Relaxed point defects in Bi2TeO6 (Cmce)

Each is one defect in a periodic cell, named by the atoms that it adds and removes. Nearby atoms may have rearranged, and its site needn't be the most stable one. Unless it was free, the lattice is the bulk crystal's, which may come from another functional.

O in place of one Bi atom (Bi15O49Te8, charge -5), loosely relaxed in r2SCAN:
72
Lattice="2.6933 -8.3323 5.3858 2.6933 -8.3323 -5.3858 8.0799 8.3323 0" pbc="T T T"
Te 10.767 -0.046 -5.259
Bi 5.267 -5.426 -5.216
O 9.128 -0.459 -4.122
O 6.798 -4.155 -3.979
O 3.905 -8.906 -3.539
O 5.459 -6.535 -3.046
O 7.781 1.816 -2.995
Bi 8.093 -5.441 -2.754
Te 5.456 -8.351 -2.612
Bi 5.332 -2.862 -2.579
Bi 10.705 -2.88 -2.635
Te 8.064 0.007 -2.607
O 5.742 -10.141 -2.172
O 8.116 -1.818 -2.193
O 4.456 0.203 -1.664
O 9.643 0.496 -1.556
O 7.06 -7.861 -1.542
O 12.067 -4.118 -1.418
O 6.728 -4.22 -1.319
O 4.085 -4.075 -1.257
O 9.363 -4.113 -1.342
O 6.67 4.141 -1.315
O 9.327 4.255 -1.31
O 9.735 -7.879 -1.052
O 4.37 -7.943 -1.016
O 7.041 0.354 -0.961
O 10.794 -1.768 -0.46
O 8.295 -10.126 -0.435
O 5.564 -1.849 -0.212
O 7.98 6.416 -0.217
O 5.576 -14.011 -0.065
Bi 2.64 -2.915 -0.14
Te 2.713 -8.299 -0.02
Te 8.158 -8.322 0.018
Bi 5.246 -5.424 0.029
Bi 8 -2.908 -0.042
Te 5.405 -0.005 0.041
Bi 8.143 2.931 -0.003
Bi 5.349 -11.341 0.081
Bi 10.786 -5.44 0.276
O 5.29 1.832 0.335
O 2.687 -6.493 0.42
O 8.085 -6.516 0.46
O 12.813 -6.331 0.938
O 6.561 -8.806 1.037
O 3.831 -0.402 1.113
O 9.203 -0.377 1.094
O 6.92 -12.284 1.314
O 6.646 -4.209 1.343
O 11.852 -3.884 1.288
O 6.749 4.137 1.337
O 9.422 4.17 1.344
O 3.973 -4.166 1.366
O 3.859 -8.756 1.534
O 9.293 -4.163 1.454
O 9.197 -8.791 1.627
O 6.464 -0.262 1.694
O 5.521 -6.556 2.265
O 8.05 1.878 2.302
Te 5.474 -8.395 2.641
Bi 7.947 -5.472 2.662
Bi 2.625 -5.421 2.739
Te 8.113 0.05 2.703
Bi 10.694 -2.851 2.824
Bi 5.315 -2.84 2.76
O 5.57 -10.266 2.924
O 8.094 -1.796 3.06
O 9.657 0.385 3.763
O 4.072 -4.145 3.981
O 6.698 -4.111 4.056
O 4.452 -8.119 4.167
Bi 8.055 -2.879 5.321

O in place of one Bi atom (Bi15O49Te8, charge -4, atomic moments summing to 0.9 μB), loosely relaxed in r2SCAN:
72
Lattice="2.6933 -8.3323 5.3858 2.6933 -8.3323 -5.3858 8.0799 8.3323 0" pbc="T T T"
Te 10.76 -0.121 -5.298
Bi 5.292 -5.392 -5.235
O 9.142 -0.447 -4.151
O 6.804 -4.136 -3.974
O 3.877 -8.785 -3.664
O 5.484 -6.501 -3.043
Bi 8.083 -5.452 -2.763
Te 5.439 -8.319 -2.63
Bi 5.344 -2.869 -2.59
Bi 10.722 -2.888 -2.621
Te 8.058 0.01 -2.619
O 5.622 -10.129 -2.23
O 8.127 -1.817 -2.199
O 4.372 0.237 -1.606
O 9.634 0.481 -1.559
O 7.033 -7.881 -1.529
O 12.075 -4.12 -1.402
O 6.741 -4.207 -1.318
O 4.102 -4.078 -1.256
O 9.397 -4.13 -1.314
O 6.682 4.126 -1.329
O 9.35 4.214 -1.293
O 4.326 -7.934 -1.05
O 9.732 -7.906 -1.032
O 7.005 0.379 -0.998
O 8.242 -10.13 -0.412
O 10.791 -1.775 -0.414
O 5.573 -1.832 -0.214
O 8.019 6.363 -0.225
O 5.652 -14.026 -0.144
Bi 2.656 -2.929 -0.123
Te 2.691 -8.292 -0.013
Te 8.131 -8.325 0.035
Bi 5.263 -5.418 0.027
Bi 8.007 -2.892 -0.041
Bi 8.151 2.914 0.02
Bi 5.352 -11.305 0.061
Te 5.402 0.007 0.054
Bi 10.754 -5.438 0.203
O 2.669 -6.483 0.416
O 5.302 1.847 0.354
O 8.088 -6.509 0.451
O 4.949 -14.842 0.791
O 6.528 -8.754 1.089
O 3.838 -0.397 1.131
O 9.179 -0.355 1.098
O 6.911 -12.269 1.297
O 11.934 -4.012 1.288
O 3.993 -4.165 1.365
O 6.662 -4.199 1.353
O 9.331 -4.194 1.42
O 6.756 4.141 1.352
O 9.424 4.17 1.357
O 9.186 -8.797 1.636
O 3.822 -8.724 1.572
O 6.466 -0.243 1.702
O 5.416 -6.528 2.354
O 10.5 -6.52 2.354
O 8.081 1.877 2.364
Te 5.413 -8.37 2.691
Bi 7.975 -5.47 2.66
Bi 2.648 -5.422 2.721
Te 8.108 0.04 2.722
Bi 10.769 -2.925 2.781
Bi 5.324 -2.824 2.753
O 5.482 -10.232 2.98
O 8.099 -1.805 3.058
O 9.687 0.347 3.794
O 4.055 -4.093 3.98
O 6.701 -4.096 4.049
O 4.351 -8.093 4.293
Bi 8.065 -2.881 5.308
